Relaxed surfaces of Al13Ta2Hf2SiNa (P4/nmm)

Miller indices refer to the conventional cell with roughly a = 3.9 Å, c = 41.6 Å. A slab's termination, or an adsorbate's site, needn't be the most stable one. Unless it was free, the lattice is the bulk crystal's, which may come from another functional.

A (001) slab (26 Al, 4 Hf, 2 Na, 2 Si and 4 Ta atoms), relaxed in r2SCAN:
38
Lattice="3.9173 0 0 0 3.9173 0 0 0 54.5156" pbc="T T F"
Na 2.938 2.938 7.532
Si 0.979 0.979 8.62
Al 2.938 0.979 10.252
Al 0.979 2.938 10.252
Hf 2.938 2.938 12.447
Al 0.979 0.979 12.46
Al 2.938 0.979 14.528
Al 0.979 2.938 14.528
Hf 2.938 2.938 16.59
Al 0.979 0.979 16.658
Al 2.938 0.979 18.821
Al 0.979 2.938 18.821
Ta 0.979 0.979 20.931
Al 2.938 2.938 20.919
Al 2.938 0.979 23.039
Al 0.979 2.938 23.039
Al 0.979 0.979 25.148
Ta 2.938 2.938 25.149
Al 2.938 0.979 27.258
Al 0.979 2.938 27.258
Ta 0.979 0.979 29.367
Al 2.938 2.938 29.368
Al 2.938 0.979 31.477
Al 0.979 2.938 31.477
Al 0.979 0.979 33.597
Ta 2.938 2.938 33.584
Al 2.938 0.979 35.694
Al 0.979 2.938 35.694
Hf 0.979 0.979 37.925
Al 2.938 2.938 37.857
Al 2.938 0.979 39.988
Al 0.979 2.938 39.988
Hf 0.979 0.979 42.068
Al 2.938 2.938 42.056
Al 2.938 0.979 44.263
Al 0.979 2.938 44.263
Si 2.938 2.938 45.896
Na 0.979 0.979 46.984

A (113) slab (104 Al, 16 Hf, 8 Na, 8 Si and 16 Ta atoms), relaxed in r2SCAN:
152
Lattice="5.5399 0 0 2.7699 42.399 0 0 0 25.4996" pbc="T T F"
Al 5.54 13.394 6.757
Si 5.54 15.677 7.513
Hf 2.77 14.296 7.62
Al 2.77 1.148 7.734
Al 5.54 30.64 7.735
Al 1.385 7.545 7.846
Al 4.155 7.545 7.846
Hf 2.77 30.785 7.907
Ta 5.54 1.166 7.987
Al 4.183 24.295 8.046
Al 6.896 24.295 8.046
Al 4.15 37.017 8.08
Al 6.93 37.017 8.08
Na 2.77 18.783 8.17
Al 1.436 11.848 8.272
Al 4.103 11.848 8.272
Al 5.54 5.215 8.508
Al 4.133 28.41 8.598
Al 6.946 28.41 8.598
Na 5.54 21.451 8.682
Al 2.77 34.64 8.676
Ta 2.77 5.36 8.773
Si 2.77 22.322 8.755
Al 4.081 41.32 8.769
Al 6.999 41.32 8.769
Ta 5.54 34.82 8.952
Al 2.77 9.586 9.128
Hf 5.54 9.593 9.378
Al 1.461 16.098 9.434
Al 4.079 16.098 9.434
Al 1.391 3.015 9.475
Al 4.149 3.015 9.475
Al 2.77 26.156 9.484
Al 5.54 39.034 9.454
Ta 2.77 38.894 9.64
Al 4.161 32.509 9.7
Al 6.919 32.509 9.7
Hf 5.54 26.134 9.755
Hf 5.54 13.729 10.099
Al 2.77 13.641 10.234
Al 1.39 7.152 10.448
Al 4.15 7.152 10.448
Ta 2.77 0.66 10.547
Al 5.54 0.698 10.565
Hf 5.54 30.032 10.642
Al 2.77 30.141 10.597
Al 4.131 23.68 10.681
Al 6.949 23.68 10.681
Al 4.163 36.588 10.651
Al 6.916 36.588 10.651
Si 2.77 17.573 10.976
Al 1.381 11.392 11.113
Al 4.158 11.392 11.113
Al 2.77 4.821 11.345
Ta 5.54 4.845 11.343
Na 5.54 18.558 11.268
Al 4.167 40.758 11.421
Al 6.913 40.758 11.421
Na 2.77 20.661 11.452
Al 4.147 27.791 11.512
Al 6.933 27.791 11.512
Al 5.54 34.249 11.533
Ta 2.77 34.278 11.539
Si 5.54 21.765 11.7
Al 5.54 9.028 12.12
Al 1.386 15.503 12.073
Al 4.154 15.503 12.073
Al 1.388 2.513 12.208
Al 4.152 2.513 12.208
Hf 2.77 9.163 12.155
Al 2.77 38.425 12.305
Ta 5.54 38.439 12.297
Al 4.16 31.941 12.394
Al 6.92 31.941 12.394
Hf 2.77 25.506 12.502
Al 5.54 25.493 12.53
Hf 2.77 13.093 12.998
Al 5.54 13.106 12.97
Al 1.38 6.658 13.106
Al 4.16 6.658 13.106
Al 2.77 0.174 13.194
Ta 5.54 0.16 13.203
Hf 2.77 29.436 13.344
Al 4.152 36.085 13.292
Al 6.928 36.085 13.292
Al 4.154 23.096 13.426
Al 6.926 23.096 13.426
Al 5.54 29.571 13.379
Si 5.54 16.834 13.799
Ta 2.77 4.321 13.961
Al 5.54 4.35 13.967
Al 1.393 10.808 13.988
Al 4.147 10.808 13.988
Na 2.77 17.938 14.047
Al 4.143 40.239 14.078
Al 6.937 40.239 14.078
Na 5.54 20.041 14.232
Al 2.77 33.778 14.155
Ta 5.54 33.753 14.157
Al 4.158 27.207 14.387
Al 6.921 27.207 14.387
Si 2.77 21.026 14.523
Al 1.376 2.011 14.849
Al 4.163 2.011 14.849
Al 1.409 14.918 14.819
Al 4.131 14.918 14.819
Al 2.77 8.457 14.903
Hf 5.54 8.566 14.858
Al 5.54 37.901 14.934
Ta 2.77 37.939 14.952
Al 4.15 31.447 15.052
Al 6.929 31.447 15.052
Al 2.77 24.958 15.266
Hf 5.54 24.869 15.401
Hf 5.54 12.465 15.744
Al 1.379 6.089 15.799
Al 4.161 6.089 15.799
Ta 5.54 42.104 15.86
Al 2.77 12.443 16.016
Al 4.149 35.583 16.024
Al 6.93 35.583 16.024
Al 2.77 41.964 16.045
Al 4.079 22.501 16.066
Al 7.001 22.501 16.066
Hf 5.54 29.006 16.122
Al 2.77 29.013 16.371
Ta 5.54 3.779 16.547
Si 2.77 16.277 16.744
Ta 2.77 33.239 16.727
Al 4.229 39.678 16.73
Al 6.851 39.678 16.73
Al 2.77 3.959 16.824
Na 5.54 17.148 16.818
Al 1.406 10.189 16.902
Al 4.133 10.189 16.902
Al 5.54 33.384 16.991
Al 4.103 26.751 17.228
Al 6.976 26.751 17.228
Na 2.77 19.816 17.33
Al 1.39 1.582 17.42
Al 4.15 1.582 17.42
Al 1.356 14.304 17.454
Al 4.183 14.304 17.454
Ta 5.54 37.432 17.512
Hf 2.77 7.813 17.592
Al 4.155 31.054 17.654
Al 6.925 31.054 17.654
Al 5.54 7.958 17.765
Al 2.77 37.451 17.766
Hf 2.77 24.303 17.88
Si 5.54 22.922 17.987
Al 5.54 25.205 18.742

A (101) slab (78 Al, 12 Hf, 6 Na, 6 Si and 12 Ta atoms), relaxed in r2SCAN:
114
Lattice="3.9173 0 0 0 41.7608 0 0 0 27.9396" pbc="T T F"
Al 2.938 24.602 7.493
Hf 0.979 26.688 7.668
Al 2.938 28.743 7.781
Hf 0.979 30.788 8.106
Al 2.938 32.927 8.398
Al 0.979 34.965 8.665
Na 2.938 19.538 8.923
Al 2.938 37.115 8.879
Si 2.938 22.655 9.105
Ta 0.979 39.134 9.15
Al 2.938 41.173 9.216
Al 0.979 1.574 9.4
Al 0.979 24.307 9.356
Al 2.938 3.769 9.589
Al 2.938 26.446 9.631
Al 2.938 7.832 9.841
Al 0.979 28.505 9.804
Ta 0.979 5.798 9.854
Al 0.979 9.937 9.911
Al 2.938 12.146 10.002
Al 2.938 30.586 10.055
Al 0.979 14.095 10.237
Al 0.979 32.7 10.306
Si 0.979 17.876 10.499
Al 2.938 16.346 10.575
Ta 2.938 34.785 10.584
Al 0.979 36.872 10.749
Na 0.979 21.376 11.05
Al 2.938 38.979 10.973
Al 0.979 41.088 11.098
Ta 2.938 1.431 11.291
Al 0.979 3.543 11.445
Al 2.938 24.015 11.362
Al 2.938 5.672 11.67
Hf 0.979 26.249 11.659
Al 0.979 7.769 11.78
Al 2.938 28.269 11.838
Hf 2.938 9.999 11.921
Hf 0.979 30.258 12.043
Al 0.979 12.004 12.079
Hf 2.938 14.046 12.278
Al 2.938 32.491 12.265
Al 0.979 16.272 12.522
Al 0.979 34.578 12.457
Al 2.938 36.703 12.672
Na 2.938 19.004 12.769
Ta 0.979 38.811 12.877
Al 2.938 40.918 13.023
Al 0.979 1.282 13.168
Si 2.938 22.219 13.236
Al 2.938 3.394 13.372
Al 0.979 23.849 13.406
Ta 0.979 5.506 13.575
Al 2.938 7.613 13.734
Al 2.938 26.032 13.66
Al 0.979 9.74 13.893
Al 0.979 28.081 13.86
Al 2.938 30.184 14.046
Al 2.938 11.843 14.079
Al 0.979 32.31 14.205
Al 0.979 13.892 14.28
Ta 2.938 34.418 14.365
Al 2.938 16.075 14.533
Al 0.979 36.529 14.567
Si 0.979 17.705 14.704
Al 2.938 38.642 14.771
Al 0.979 40.766 14.917
Ta 2.938 1.112 15.063
Na 0.979 20.919 15.17
Al 0.979 3.221 15.267
Al 2.938 23.651 15.418
Al 2.938 5.345 15.482
Al 0.979 7.433 15.674
Hf 0.979 25.877 15.662
Hf 2.938 9.666 15.896
Al 2.938 27.92 15.861
Hf 0.979 29.924 16.019
Al 0.979 11.654 16.102
Al 2.938 32.154 16.159
Hf 2.938 13.675 16.281
Al 0.979 34.252 16.269
Al 2.938 36.38 16.495
Al 0.979 15.909 16.578
Ta 0.979 38.493 16.648
Al 2.938 40.596 16.842
Na 2.938 18.547 16.89
Al 0.979 0.944 16.967
Al 2.938 3.051 17.191
Ta 0.979 5.139 17.356
Si 2.938 22.047 17.44
Al 0.979 23.578 17.364
Al 2.938 7.224 17.634
Al 2.938 25.829 17.702
Al 0.979 9.337 17.885
Al 0.979 27.778 17.937
Al 2.938 29.987 18.029
Al 2.938 11.418 18.136
Al 0.979 32.092 18.099
Ta 2.938 34.126 18.086
Al 0.979 13.478 18.308
Al 0.979 36.155 18.35
Al 2.938 38.35 18.54
Al 2.938 15.617 18.583
Al 0.979 40.511 18.724
Ta 2.938 0.79 18.789
Si 0.979 17.268 18.835
Na 0.979 20.385 19.017
Al 0.979 2.808 19.06
Al 2.938 4.958 19.275
Al 0.979 6.997 19.541
Hf 2.938 9.136 19.833
Al 0.979 11.181 20.159
Hf 2.938 13.236 20.272
Al 0.979 15.321 20.446

A (100) slab (78 Al, 12 Hf, 6 Na, 6 Si and 12 Ta atoms), relaxed in r2SCAN:
114
Lattice="3.9173 0 0 0 41.5767 0 0 0 24.7932" pbc="T T F"
Al 2.938 12.634 7.228
Na 0.979 19.93 7.165
Hf 0.979 14.697 7.305
Al 2.938 16.798 7.311
Si 0.979 23.187 7.316
Al 2.938 28.914 7.345
Hf 0.979 10.554 7.378
Al 0.979 26.916 7.412
Al 2.938 8.386 7.481
Al 2.938 24.7 7.531
Al 0.979 31.099 7.468
Al 2.938 0.058 7.635
Al 2.938 4.135 7.622
Al 0.979 6.319 7.575
Al 2.938 33.186 7.579
Al 0.979 39.496 7.646
Ta 0.979 2.095 7.734
Al 2.938 37.253 7.661
Ta 0.979 35.208 7.754
Si 2.938 18.599 9.13
Al 0.979 16.919 9.209
Al 2.938 10.582 9.331
Al 0.979 12.689 9.264
Al 2.938 14.755 9.277
Na 2.938 21.905 9.324
Al 0.979 8.446 9.398
Hf 2.938 26.847 9.45
Al 0.979 28.871 9.438
Al 0.979 4.231 9.498
Ta 2.938 6.335 9.498
Al 0.979 24.615 9.463
Hf 2.938 30.865 9.474
Al 0.979 33.093 9.522
Al 0.979 37.33 9.52
Ta 2.938 39.451 9.541
Al 0.979 41.569 9.524
Al 2.938 2.108 9.561
Al 2.938 35.189 9.58
Hf 0.979 10.734 11.334
Al 2.938 12.742 11.312
Hf 0.979 14.785 11.308
Al 2.938 17.028 11.275
Na 0.979 19.742 11.273
Al 2.938 0.001 11.448
Al 2.938 4.243 11.43
Al 0.979 6.382 11.383
Al 2.938 8.483 11.367
Al 0.979 39.441 11.423
Ta 0.979 2.12 11.47
Si 0.979 22.957 11.472
Al 2.938 24.605 11.464
Al 0.979 26.773 11.459
Al 2.938 28.839 11.458
Al 0.979 30.947 11.458
Al 2.938 33.081 11.479
Ta 0.979 35.197 11.496
Al 2.938 37.317 11.459
Al 0.979 -0.001 13.345
Al 0.979 4.26 13.334
Ta 2.938 6.38 13.298
Al 0.979 8.496 13.314
Al 2.938 10.63 13.335
Al 0.979 12.738 13.335
Al 2.938 14.804 13.334
Al 0.979 16.972 13.329
Si 2.938 18.62 13.321
Ta 2.938 39.457 13.323
Al 2.938 2.135 13.37
Al 0.979 33.093 13.426
Al 2.938 35.194 13.41
Al 0.979 37.334 13.363
Na 2.938 21.835 13.521
Al 0.979 24.548 13.518
Hf 2.938 26.791 13.485
Al 0.979 28.834 13.481
Hf 2.938 30.843 13.459
Al 0.979 6.388 15.213
Al 0.979 39.468 15.232
Al 2.938 0.007 15.269
Ta 0.979 2.126 15.253
Al 2.938 4.247 15.273
Al 2.938 8.484 15.271
Hf 0.979 10.712 15.319
Hf 0.979 14.73 15.343
Al 2.938 16.961 15.33
Ta 0.979 35.242 15.295
Al 2.938 37.345 15.295
Al 2.938 12.706 15.356
Al 2.938 33.131 15.395
Na 0.979 19.671 15.469
Al 0.979 26.822 15.516
Al 2.938 28.888 15.529
Al 0.979 30.995 15.462
Al 2.938 24.658 15.584
Si 0.979 22.977 15.663
Ta 2.938 6.369 17.039
Al 2.938 2.081 17.147
Al 0.979 4.324 17.132
Ta 2.938 39.481 17.059
Al 0.979 8.39 17.214
Al 2.938 35.258 17.218
Al 0.979 37.442 17.171
Al 0.979 41.518 17.158
Al 2.938 10.478 17.325
Al 0.979 16.877 17.262
Al 0.979 33.191 17.312
Al 0.979 12.663 17.448
Al 2.938 14.661 17.382
Hf 2.938 31.022 17.415
Si 2.938 18.39 17.477
Al 0.979 24.779 17.482
Hf 2.938 26.88 17.488
Na 2.938 21.647 17.628
Al 0.979 28.942 17.565

A (112) slab (104 Al, 16 Hf, 8 Na, 8 Si and 16 Ta atoms), relaxed in r2SCAN:
152
Lattice="5.5399 0 0 0 41.9442 0 0 0 25.7104" pbc="T T F"
Na 0 23.4 6.396
Si 2.77 25.137 7.373
Al 2.77 27.587 7.434
Al 1.387 32.876 7.618
Al 4.153 32.876 7.618
Al 1.385 12.051 7.725
Al 4.155 12.051 7.725
Al 2.77 1.61 7.755
Ta 0 1.627 7.998
Hf 0 26.323 7.965
Al 2.77 30.577 8.281
Al 1.392 37.081 8.285
Al 4.148 37.081 8.285
Al 0 5.728 8.378
Al 1.335 16.254 8.432
Al 4.205 16.254 8.432
Hf 0 30.563 8.515
Ta 2.77 5.741 8.593
Al 2.77 9.853 8.707
Al 1.316 41.363 8.858
Al 4.224 41.363 8.858
Hf 0 9.956 8.989
Al 0 34.817 9.018
Al 2.77 13.996 9.086
Al 1.323 24.032 9.125
Al 4.217 24.032 9.125
Ta 2.77 34.781 9.154
Al 1.391 3.5 9.436
Al 4.149 3.5 9.436
Hf 0 14.013 9.481
Al 1.327 28.311 9.51
Al 4.213 28.311 9.51
Al 2.77 39.1 9.593
Si 2.77 17.883 9.659
Na 0 18.976 9.826
Ta 0 38.969 9.811
Al 1.394 7.622 10.011
Al 4.145 7.622 10.011
Na 2.77 21.039 10.018
Si 0 22.139 10.129
Al 1.375 32.491 10.236
Al 4.164 32.491 10.236
Al 1.4 11.831 10.527
Al 4.139 11.831 10.527
Hf 2.77 26.07 10.519
Al 0 1.24 10.597
Ta 2.77 1.201 10.597
Al 0 26.037 10.688
Al 1.385 36.686 10.867
Al 4.155 36.686 10.867
Al 1.401 16.023 11.106
Al 4.139 16.023 11.106
Ta 0 5.38 11.221
Al 2.77 5.373 11.177
Hf 2.77 30.075 11.218
Al 0 30.218 11.254
Al 1.398 40.881 11.519
Al 4.142 40.881 11.519
Al 0 9.54 11.696
Hf 2.77 9.697 11.736
Al 1.372 23.682 11.822
Al 4.168 23.682 11.822
Al 2.77 34.381 11.839
Ta 0 34.38 11.86
Al 1.385 3.109 12.177
Al 4.155 3.109 12.177
Hf 2.77 13.707 12.214
Al 0 13.705 12.267
Al 1.384 27.877 12.311
Al 4.156 27.877 12.311
Al 0 38.588 12.473
Ta 2.77 38.588 12.45
Si 0 17.51 12.678
Al 1.378 7.278 12.764
Al 4.162 7.278 12.764
Na 2.77 18.649 12.764
Na 0 20.734 12.947
Al 1.392 32.105 12.947
Al 4.148 32.105 12.947
Si 2.77 21.874 13.033
Al 2.77 0.795 13.237
Ta 0 0.795 13.26
Al 1.386 11.506 13.399
Al 4.154 11.506 13.399
Al 2.77 25.678 13.443
Hf 0 25.676 13.496
Al 1.385 36.275 13.534
Al 4.155 36.275 13.534
Al 0 5.002 13.872
Ta 2.77 5.003 13.851
Al 1.398 15.701 13.888
Al 4.142 15.701 13.888
Hf 0 29.687 13.975
Al 2.77 29.844 14.015
Al 1.372 40.446 14.192
Al 4.168 40.446 14.192
Al 2.77 9.166 14.457
Hf 0 9.308 14.492
Al 0 34.01 14.534
Ta 2.77 34.003 14.489
Al 1.369 23.36 14.605
Al 4.171 23.36 14.605
Al 1.385 2.697 14.843
Al 4.154 2.697 14.843
Al 2.77 13.346 15.023
Al 2.77 38.144 15.114
Ta 0 38.182 15.114
Hf 0 13.314 15.191
Al 1.369 27.552 15.183
Al 4.17 27.552 15.183
Al 1.395 6.892 15.475
Al 4.145 6.892 15.475
Si 2.77 17.245 15.582
Na 0 18.344 15.693
Al 1.376 31.761 15.699
Al 4.164 31.761 15.699
Ta 2.77 0.414 15.9
Na 2.77 20.407 15.885
Al 0 0.283 16.118
Si 0 21.5 16.051
Al 1.443 11.073 16.2
Al 4.097 11.073 16.2
Hf 2.77 25.371 16.229
Al 1.379 35.883 16.275
Al 4.16 35.883 16.275
Ta 0 4.603 16.556
Al 1.447 15.352 16.585
Al 4.093 15.352 16.585
Al 0 25.388 16.625
Al 2.77 4.566 16.693
Hf 2.77 29.428 16.722
Al 1.454 39.964 16.852
Al 4.086 39.964 16.852
Al 0 29.53 17.003
Ta 0 33.642 17.117
Hf 2.77 8.82 17.195
Al 1.435 23.129 17.278
Al 4.105 23.129 17.278
Al 2.77 33.655 17.332
Al 1.378 2.302 17.426
Al 4.162 2.302 17.426
Al 0 8.807 17.429
Hf 2.77 13.06 17.746
Ta 2.77 37.756 17.713
Al 1.385 27.332 17.985
Al 4.155 27.332 17.985
Al 0 37.774 17.955
Al 1.383 6.508 18.092
Al 4.156 6.508 18.092
Al 0 11.797 18.277
Si 0 14.246 18.338
Na 2.77 15.983 19.314

A (113) slab (104 Al, 16 Hf, 8 Na, 8 Si and 16 Ta atoms), relaxed in r2SCAN with the first 58 atoms held:
152
Lattice="5.5399 0 0 2.7699 42.399 0 0 0 25.8648" pbc="T T F"
Al 2.77 9.568 10.933
Hf 5.54 9.644 10.948
Al 1.385 3.048 11.042
Al 4.155 3.048 11.042
Ta 2.77 38.974 11.161
Al 5.54 38.975 11.161
Al 4.155 32.502 11.28
Al 6.925 32.502 11.28
Al 2.77 25.995 11.392
Hf 5.54 25.978 11.388
Al 2.77 13.689 11.757
Hf 5.54 13.706 11.76
Al 1.385 7.182 11.869
Al 4.155 7.182 11.869
Ta 2.77 0.71 11.988
Al 5.54 0.709 11.987
Al 4.155 36.636 12.106
Al 6.925 36.636 12.106
Hf 5.54 30.04 12.2
Al 2.77 30.117 12.215
Al 4.155 23.555 12.316
Al 6.925 23.555 12.316
Si 2.77 17.453 12.509
Al 1.385 11.393 12.71
Al 4.155 11.393 12.71
Na 5.54 18.56 12.73
Ta 5.54 4.847 12.814
Al 2.77 4.855 12.816
Al 4.155 40.77 12.932
Al 6.925 40.77 12.932
Al 5.54 34.286 13.049
Na 2.77 20.581 13.134
Ta 2.77 34.295 13.051
Al 4.155 27.749 13.155
Al 6.925 27.749 13.155
Si 5.54 21.689 13.356
Al 1.385 15.586 13.548
Al 4.155 15.586 13.548
Al 5.54 9.025 13.649
Hf 2.77 9.102 13.665
Al 1.385 2.505 13.759
Al 4.155 2.505 13.759
Al 2.77 38.432 13.877
Ta 5.54 38.431 13.877
Al 4.155 31.959 13.996
Al 6.925 31.959 13.996
Hf 2.77 25.435 14.105
Al 5.54 25.452 14.108
Al 5.54 13.147 14.473
Hf 2.77 13.163 14.476
Al 1.385 6.64 14.585
Al 4.155 6.64 14.585
Al 2.77 0.167 14.704
Ta 5.54 0.167 14.704
Al 4.155 36.094 14.822
Al 6.925 36.094 14.822
Hf 2.77 29.497 14.916
Al 5.54 29.574 14.932
Na 2.754 23.315 6.951
Si 5.525 24.558 7.613
Al 4.121 28.919 7.599
Al 6.974 28.918 7.599
Al 5.57 35.325 7.598
Ta 2.809 35.345 7.846
Al 7.428 41.598 7.853
Al 5.539 9.831 7.968
Al 1.438 16.434 8.144
Al 4.1 16.434 8.145
Hf 2.769 10.084 8.229
Al 2.885 39.121 8.299
Al 5.548 26.888 8.376
Al 1.386 3.48 8.484
Al 4.15 3.51 8.501
Hf 2.78 26.5 8.634
Al 4.14 33.114 8.632
Al 6.98 33.121 8.641
Ta 5.673 39.479 8.604
Al 5.539 14.158 8.776
Al 2.765 1.126 9.095
Hf 2.77 14.192 9.099
Al 5.548 30.75 9.135
Al 1.448 7.74 9.2
Al 4.09 7.743 9.2
Ta 5.512 1.251 9.371
Al 4.233 37.124 9.395
Al 6.959 37.136 9.374
Si 5.539 17.999 9.457
Hf 2.777 30.633 9.467
Al 4.116 24.143 9.668
Al 6.957 24.149 9.665
Al 1.364 11.911 9.809
Al 4.174 11.911 9.809
Na 2.767 19.096 9.797
Al 5.538 5.458 9.941
Ta 2.768 5.35 10.11
Al 4.115 41.285 10.088
Na 5.538 21.13 10.227
Al 4.152 28.328 10.349
Al 6.867 41.295 10.343
Al 6.937 28.329 10.35
Al 2.781 34.843 10.427
Ta 5.548 34.816 10.437
Si 2.766 22.186 10.499
Al 1.372 16.098 10.806
Al 4.168 16.099 10.806
Al 4.142 23.043 15.059
Al 6.938 23.043 15.059
Ta 2.762 4.326 15.428
Al 5.529 4.299 15.438
Si 5.544 16.955 15.365
Al 1.373 10.813 15.515
Al 4.158 10.813 15.516
Al 4.213 40.245 15.522
Na 2.772 18.011 15.637
Ta 5.541 33.792 15.754
Al 6.965 40.256 15.776
Al 2.772 33.684 15.924
Na 5.542 20.046 16.068
Al 4.136 27.231 16.056
Al 6.946 27.23 16.056
Al 1.353 14.993 16.2
Al 4.193 14.998 16.197
Hf 5.533 8.509 16.397
Si 2.771 21.143 16.408
Al 1.351 2.006 16.491
Al 4.076 2.018 16.47
Ta 2.798 37.89 16.494
Al 2.762 8.391 16.73
Al 4.22 31.398 16.665
Al 6.862 31.401 16.665
Hf 5.54 24.949 16.766
Al 5.545 38.016 16.77
Al 2.77 24.984 17.089
Al 1.33 6.021 17.223
Al 4.17 6.028 17.233
Hf 5.53 12.642 17.23
Ta 5.407 42.062 17.261
Al 4.16 35.632 17.364
Al 6.924 35.662 17.381
Al 2.762 12.254 17.489
Al 5.425 0.021 17.566
Hf 5.541 29.058 17.636
Al 4.209 22.707 17.72
Al 6.872 22.708 17.721
Al 2.771 29.311 17.897
Ta 5.501 3.797 18.019
Al 3.651 39.943 18.012
Al 2.739 3.817 18.267
Al 1.336 10.224 18.266
Al 4.189 10.223 18.266
Si 2.785 14.584 18.251
Na 5.556 15.827 18.914

A (111) slab (104 Al, 16 Hf, 8 Na, 8 Si and 16 Ta atoms), relaxed in r2SCAN with the first 58 atoms held:
152
Lattice="5.5399 0 0 2.7699 41.6689 0 0 0 25.8864" pbc="T T F"
Al 4.155 37.094 10.945
Al 6.925 37.094 10.945
Si 2.77 18.311 11.082
Na 5.54 19.438 11.157
Al 4.155 41.301 11.225
Al 6.925 41.301 11.225
Na 2.77 21.494 11.294
Si 5.54 22.621 11.369
Al 1.385 3.838 11.505
Al 4.155 3.838 11.505
Hf 2.77 26.434 11.623
Al 5.54 26.451 11.624
Al 1.385 8.045 11.786
Al 4.155 8.045 11.786
Hf 2.77 30.567 11.898
Al 5.54 30.644 11.903
Al 1.385 12.329 12.071
Al 4.155 12.329 12.071
Al 2.77 34.887 12.186
Ta 5.54 34.896 12.186
Al 1.385 16.596 12.355
Al 4.155 16.596 12.355
Ta 2.77 39.105 12.467
Al 5.54 39.106 12.467
Ta 2.77 1.643 12.747
Al 5.54 1.643 12.747
Al 4.155 24.152 12.859
Al 6.925 24.152 12.859
Al 2.77 5.861 13.028
Ta 5.54 5.852 13.028
Al 4.155 28.419 13.143
Al 6.925 28.419 13.143
Al 5.54 10.104 13.311
Hf 2.77 10.182 13.316
Al 4.155 32.703 13.428
Al 6.925 32.703 13.428
Hf 2.77 14.315 13.591
Al 5.54 14.298 13.59
Al 4.155 36.91 13.709
Al 6.925 36.91 13.709
Si 5.54 18.127 13.845
Na 2.77 19.254 13.92
Al 4.155 41.116 13.989
Al 6.925 41.116 13.989
Na 5.54 21.31 14.057
Si 2.77 22.437 14.133
Al 1.385 3.654 14.269
Al 4.155 3.654 14.269
Hf 5.54 26.249 14.387
Al 2.77 26.267 14.388
Al 1.385 7.861 14.549
Al 4.155 7.861 14.549
Hf 5.54 30.382 14.662
Al 2.77 30.46 14.667
Al 1.385 12.145 14.835
Al 4.155 12.145 14.835
Al 5.54 34.703 14.95
Ta 2.77 34.712 14.95
Al 5.54 8.814 6.922
Al 5.54 11.3 7.318
Na 5.54 23.387 7.416
Al 2.77 6.063 7.467
Al 4.2 28.808 7.482
Al 6.88 28.808 7.482
Ta 5.54 6.236 7.733
Hf 2.77 10.415 7.766
Na 2.77 18.717 7.901
Si 5.54 14.662 7.957
Si 2.77 24.46 8.044
Hf 2.77 14.735 8.114
Al 4.139 33.067 8.096
Al 6.941 33.067 8.096
Al 4.152 37.259 8.345
Al 6.928 37.259 8.345
Al 2.77 26.886 8.532
Al 4.154 41.488 8.633
Al 6.925 41.488 8.633
Al 1.319 4.04 8.788
Al 4.221 4.04 8.788
Hf 5.54 26.581 8.836
Al 2.77 30.781 8.796
Al 1.431 8.175 9.088
Al 4.109 8.175 9.088
Hf 5.54 30.791 9.109
Al 1.42 12.548 9.153
Al 4.12 12.548 9.153
Al 5.54 35.091 9.327
Ta 2.77 35.077 9.461
Al 1.354 16.712 9.559
Al 4.186 16.712 9.559
Al 2.77 39.303 9.566
Ta 5.54 39.283 9.709
Al 2.77 1.897 9.821
Ta 5.54 1.809 10.025
Al 4.186 24.386 10.153
Al 6.894 24.386 10.153
Ta 2.77 6.018 10.339
Al 4.157 28.608 10.294
Al 6.923 28.608 10.294
Al 5.54 6.015 10.356
Al 2.77 10.295 10.511
Hf 5.54 10.434 10.456
Al 4.162 32.876 10.719
Al 6.918 32.876 10.719
Hf 5.54 14.432 10.795
Al 2.77 14.53 10.823
Al 1.4 16.398 15.123
Al 4.14 16.398 15.123
Ta 5.54 38.925 15.122
Al 2.77 38.923 15.161
Al 2.77 1.424 15.413
Ta 5.54 1.483 15.4
Al 4.167 24 15.642
Al 6.912 24 15.642
Ta 2.77 5.676 15.744
Al 5.54 5.579 15.949
Hf 5.54 9.978 16.093
Al 4.175 28.282 16.068
Al 6.904 28.282 16.068
Hf 5.54 14.104 16.341
Al 4.14 32.555 16.251
Al 6.94 32.555 16.251
Al 2.77 9.928 16.403
Al 4.159 36.742 16.518
Al 6.921 36.742 16.518
Al 2.77 14.065 16.686
Si 2.77 17.97 16.848
Al 4.152 40.943 16.753
Al 6.928 40.943 16.753
Al 1.455 3.41 16.962
Al 4.085 3.41 16.962
Na 5.54 19.091 17.001
Na 2.77 21.146 17.124
Hf 2.77 26.121 17.086
Al 1.397 7.658 17.154
Al 4.143 7.658 17.154
Si 5.54 22.3 17.225
Al 5.54 26.194 17.388
Hf 2.77 30.283 17.431
Ta 5.54 34.552 17.537
Al 5.54 30.547 17.586
Al 1.388 11.936 17.66
Al 4.152 11.936 17.66
Al 1.336 16.144 17.778
Al 4.204 16.144 17.778
Al 2.77 34.58 17.771
Ta 2.77 38.795 17.763
Ta 2.77 1.286 18.022
Al 5.54 38.774 17.971
Al 5.54 1.326 18.261
Al 4.104 24.029 18.322
Al 6.975 24.029 18.322
